Relaxed structures: Pm-3m LaB6(111) on I-42d SiO2(101)

3 cells of LaB6(111) on 4 of SiO2(101), with [11-2] along [010]; the film is strained by −0.2% and −3.8% in the plane and +1.7% along its normal. The learned potential PET-MAD placed the film on the substrate, for up to three pairs of terminations. DFT then relaxed up to 6 Å on each side of the interface, with the rest of the substrate held and the rest of the film rigid, and the same atoms of each slab alone.

The strained slab of Pm-3m LaB6(111) alone (90 B and 15 La atoms), relaxed in r2SCAN+rVV10:
105
Lattice="-9.7713 0 0 -4.8856 -8.7825 0 0 0 24" pbc="T T F"
B -7.084 -8.236 6.736
B -11.971 -6.919 6.748
B -3.587 -6.11 6.729
B -11.97 -5.308 6.736
B -7.086 -3.991 6.748
B -8.472 -3.183 6.729
B -7.084 -2.381 6.735
B -2.2 -1.064 6.748
B -3.587 -0.255 6.729
La -9.206 -6.122 7.208
La -4.32 -3.195 7.208
La -9.206 -0.267 7.208
B -11.328 -8.171 7.577
B -6.437 -6.984 7.565
B -4.954 -6.114 7.584
B -6.443 -5.244 7.577
B -11.323 -4.057 7.565
B -9.839 -3.187 7.584
B -1.557 -2.316 7.577
B -6.437 -1.129 7.565
B -4.954 -0.259 7.584
B -10.341 -8.166 9.038
B -5.454 -6.999 9.035
B -6.952 -6.123 9.027
B -5.455 -5.239 9.038
B -10.34 -4.071 9.035
B -2.067 -3.196 9.027
B -10.341 -2.311 9.038
B -5.454 -1.144 9.035
B -6.952 -0.269 9.027
La -12.486 -6.115 9.58
La -7.6 -3.187 9.58
La -2.714 -0.26 9.58
B -4.846 -8.165 10.054
B -9.735 -7.001 10.056
B -8.224 -6.123 10.065
B -9.732 -5.238 10.054
B -4.849 -4.074 10.056
B -3.339 -3.196 10.065
B -4.846 -2.31 10.054
B -9.735 -1.146 10.056
B -8.224 -0.268 10.065
B -13.618 -8.171 11.494
B -8.741 -7.001 11.495
B -10.236 -6.116 11.487
B -8.732 -5.244 11.494
B -3.855 -4.073 11.495
B -5.351 -3.188 11.486
B -3.847 -2.316 11.494
B -8.741 -1.146 11.495
B -0.465 -0.261 11.486
La -5.995 -6.12 12.011
La -10.88 -3.193 12.011
La -5.995 -0.265 12.011
B -8.132 -8.175 12.504
B -12.998 -7.007 12.504
B -11.518 -6.109 12.511
B -3.247 -5.247 12.504
B -8.112 -4.079 12.504
B -6.632 -3.182 12.511
B -8.132 -2.32 12.504
B -3.227 -1.152 12.504
B -1.746 -0.254 12.511
B -3.739 -6.12 13.946
B -8.624 -3.193 13.946
B -3.739 -0.265 13.946
B -7.134 -8.167 13.951
B -12.017 -6.995 13.952
B -12.02 -5.24 13.951
B -7.131 -4.068 13.952
B -7.134 -2.312 13.951
B -2.245 -1.14 13.952
La -9.255 -6.122 14.418
La -4.369 -3.195 14.418
La -9.255 -0.267 14.418
B -11.392 -8.177 14.948
B -6.507 -6.986 14.945
B -6.507 -5.249 14.948
B -11.393 -4.058 14.945
B -1.621 -2.322 14.948
B -6.507 -1.131 14.945
B -5.032 -6.12 14.958
B -9.918 -3.192 14.958
B -5.032 -0.265 14.958
B -10.426 -8.189 16.436
B -5.537 -6.976 16.432
B -6.999 -6.119 16.419
B -5.541 -5.261 16.436
B -10.423 -4.049 16.432
B -2.114 -3.192 16.419
B -10.426 -2.334 16.436
B -5.537 -1.121 16.432
B -6.999 -0.264 16.419
La -12.544 -6.119 16.786
La -7.659 -3.191 16.786
La -2.773 -0.264 16.786
B -4.883 -8.242 17.209
B -9.771 -6.923 17.212
B -8.391 -6.122 17.213
B -9.769 -5.314 17.209
B -4.885 -3.995 17.212
B -3.505 -3.194 17.213
B -4.883 -2.387 17.209
B -9.771 -1.068 17.212
B -8.391 -0.267 17.213

The interface (90 B, 15 La, 80 O and 40 Si atoms), relaxed in r2SCAN+rVV10:
225
Lattice="-9.7713 0 0 -4.8856 -8.7825 0 0 0 48" pbc="T T F"
O -11.187 -6.924 7.431
O -6.301 -6.924 7.431
O -13.123 -8.435 8.744
O -8.237 -8.435 8.744
Si -11.746 -7.492 8.726
Si -6.86 -7.492 8.726
O -10.792 -8.552 9.623
O -5.907 -8.552 9.623
Si -9.273 -0.116 9.815
Si -4.388 -0.116 9.815
O -12.079 -6.423 9.987
O -7.193 -6.423 9.987
O -9.215 -1.656 10.328
O -4.329 -1.656 10.328
O -13.736 -7.893 11.423
O -8.851 -7.893 11.423
Si -12.434 -6.691 11.494
Si -7.548 -6.691 11.494
O -11.158 -3.329 11.504
O -6.272 -3.329 11.504
Si -9.934 -2.278 11.657
Si -5.048 -2.278 11.657
O -7.99 -5.33 12.227
O -3.104 -5.33 12.227
O -11.269 -7.283 12.446
O -6.383 -7.283 12.446
O -5.637 -0.977 12.439
O -0.752 -0.977 12.439
Si -7.429 -3.827 12.545
Si -2.543 -3.827 12.545
O -8.734 -2.9 12.516
O -3.848 -2.9 12.516
Si -10.018 -8.256 12.63
Si -5.133 -8.256 12.63
O -14.13 -8.075 14.025
O -9.244 -8.075 14.025
O -11.687 -3.684 14.025
O -6.801 -3.684 14.025
Si -9.771 -8.154 15.548
Si -4.886 -8.154 15.548
Si -7.329 -3.762 15.548
Si -2.443 -3.762 15.548
O -8.55 -4.814 15.617
O -3.664 -4.814 15.617
O -6.107 -0.422 15.617
O -1.221 -0.422 15.617
O -10.299 -6.716 16.055
O -5.413 -6.716 16.055
O -7.856 -2.325 16.055
O -2.97 -2.325 16.055
O -13.435 -8.618 16.494
O -8.55 -8.618 16.494
O -10.993 -4.227 16.494
O -6.107 -4.227 16.494
Si -9.771 -5.279 16.563
Si -4.886 -5.279 16.563
Si -7.329 -0.887 16.563
Si -2.443 -0.887 16.563
O -9.244 -5.357 18.085
O -4.359 -5.357 18.085
O -6.801 -0.966 18.085
O -1.916 -0.966 18.085
Si -9.771 -5.436 19.608
Si -4.886 -5.436 19.608
Si -7.328 -1.044 19.608
Si -2.443 -1.044 19.608
O -10.993 -6.487 19.677
O -6.107 -6.487 19.677
O -8.55 -2.096 19.677
O -3.664 -2.096 19.677
O -12.741 -8.389 20.115
O -7.856 -8.389 20.115
O -10.299 -3.998 20.115
O -5.413 -3.998 20.115
Si -12.214 -6.952 20.623
Si -7.329 -6.952 20.623
O -8.55 -5.901 20.553
O -3.664 -5.901 20.553
Si -9.771 -2.561 20.623
Si -4.886 -2.561 20.623
O -6.107 -1.509 20.553
O -1.221 -1.509 20.553
O -11.687 -7.03 22.145
O -6.801 -7.03 22.145
O -9.244 -2.639 22.145
O -4.359 -2.639 22.145
O -13.587 -8.014 23.495
Si -12.339 -7.002 23.604
Si -7.277 -7.09 23.72
Si -9.675 -2.755 23.699
Si -4.795 -2.628 23.706
O -8.606 -8.004 23.85
O -10.842 -3.856 23.855
O -5.904 -3.749 24.035
O -12.829 -5.53 24.06
O -5.418 -1.184 24.056
O -10.244 -1.32 24.15
O -7.659 -5.63 24.287
Si -14.584 -8.658 24.594
O -11.152 -7.497 24.561
O -8.399 -3.139 24.604
O -3.466 -2.956 24.558
Si -9.91 -8.518 24.654
O -6.101 -7.68 24.666
Si -2.418 -4.176 24.688
Si -7.211 -4.196 24.871
O -8.791 -0.059 25.916
O -9.682 -8.637 26.229
O -11.834 -4.354 26.257
O -6.885 -4.249 26.475
O -12.688 -6.642 26.93
Si -13.271 -8.119 27.304
Si -11.895 -5.352 27.538
Si -5.315 -0.122 27.724
O -9.177 -4.344 27.853
Si -7.614 -4.125 27.936
O -7.057 -0.16 28.004
O -4.748 -8.105 28.244
O -4.833 -1.542 28.212
O -9.803 -7.564 28.557
B -11.92 -8.754 29.697
B -6.943 -4.112 29.794
B -10.407 -7.841 29.904
La -9.864 -5.022 29.992
B -11.937 -7.124 30.126
B -6.96 -5.84 30.072
B -5.583 -5.068 30.093
B -10.503 -2.083 30.112
B -2.096 -2.9 30.156
B -2.118 -1.29 30.213
La -4.832 -2.137 30.335
La -4.94 -7.91 30.418
B -7.617 -1.163 30.795
B -7.684 -7.029 30.945
B -7.6 -2.945 30.857
B -9.084 -2.067 30.87
B -7.677 -8.78 30.969
B -12.532 -5.937 31.033
B -4.252 -5.024 31
B -2.742 -4.17 30.959
B -9.191 -7.927 31.052
B -8.584 -2.927 32.333
B -7.076 -2.037 32.29
B -8.576 -1.159 32.314
B -8.633 -8.779 32.441
B -7.14 -7.907 32.404
B -8.617 -7.017 32.429
B -11.997 -4.984 32.417
B -3.733 -4.119 32.42
B -3.728 -5.859 32.466
La -11.334 -7.885 32.95
La -6.5 -4.985 32.86
La -1.577 -2.087 32.946
B -5.839 -7.918 33.422
B -4.34 -7.041 33.438
B -9.224 -5.846 33.423
B -10.71 -4.965 33.425
B -9.203 -4.088 33.396
B -4.336 -2.93 33.413
B -5.837 -2.053 33.398
B -4.338 -1.181 33.43
B -9.213 -0.014 33.385
B -13.605 -7.936 34.849
B -8.709 -4.972 34.843
B -5.345 -2.938 34.845
B -0.444 -0.026 34.842
B -5.328 -7.048 34.861
B -10.209 -5.847 34.862
B -10.201 -4.092 34.851
B -3.841 -2.067 34.852
B -5.338 -1.184 34.853
La -8.07 -7.915 35.366
La -3.185 -4.987 35.366
La -8.07 -2.06 35.366
B -12.319 -7.926 35.866
B -10.839 -7.028 35.858
B -5.933 -5.86 35.858
B -7.433 -4.998 35.866
B -5.953 -4.1 35.858
B -10.819 -2.933 35.858
B -2.548 -2.071 35.866
B -1.067 -1.173 35.858
B -5.933 -0.005 35.858
B -10.327 -7.915 37.3
B -11.82 -7.039 37.307
B -6.931 -5.867 37.306
B -5.441 -4.987 37.3
B -6.934 -4.112 37.307
B -2.045 -2.94 37.306
B -10.327 -2.06 37.3
B -2.049 -1.184 37.307
B -6.931 -0.013 37.306
La -4.811 -7.912 37.772
La -9.696 -4.985 37.772
La -4.81 -2.058 37.772
B -9.033 -7.915 38.313
B -7.559 -7.049 38.3
B -12.444 -5.858 38.302
B -4.147 -4.988 38.313
B -2.673 -4.122 38.3
B -7.559 -2.931 38.302
B -9.033 -2.06 38.313
B -7.559 -1.194 38.3
B -2.673 -0.003 38.302
B -8.525 -8.773 39.791
B -7.066 -7.916 39.774
B -8.528 -7.058 39.786
B -3.639 -5.846 39.791
B -11.952 -4.988 39.774
B -3.643 -4.131 39.786
B -8.525 -2.918 39.791
B -7.066 -2.061 39.774
B -8.528 -1.203 39.786
La -11.293 -7.916 40.14
La -6.407 -4.989 40.14
La -1.521 -2.061 40.14
B -14.068 -8.721 40.563
B -5.675 -7.913 40.567
B -4.295 -7.112 40.566
B -9.182 -5.793 40.563
B -10.56 -4.986 40.567
B -9.18 -4.184 40.566
B -4.296 -2.866 40.563
B -5.675 -2.058 40.567
B -4.295 -1.257 40.566
